Relaxed surfaces of IZr3P2Se (R3m)

Miller indices refer to the conventional cell with roughly a = 3.8 Å, c = 38.2 Å. A slab's termination, or an adsorbate's site, needn't be the most stable one. Unless it was free, the lattice is the bulk crystal's, which may come from another functional.

A (0001) slab (1 I, 2 P, 1 Se and 3 Zr atoms), relaxed in r2SCAN+D4 with the first 3 atoms held:
7
Lattice="3.8137 0 0 -1.9069 3.3028 0 0 0 24.362" pbc="T T F"
P 1.907 1.101 10.848
Zr 0 0 12.287
P 0 2.202 13.814
I 0 0 7.478
Zr 0 2.202 9.561
Zr 1.907 1.101 15.301
Se 0 0 16.874
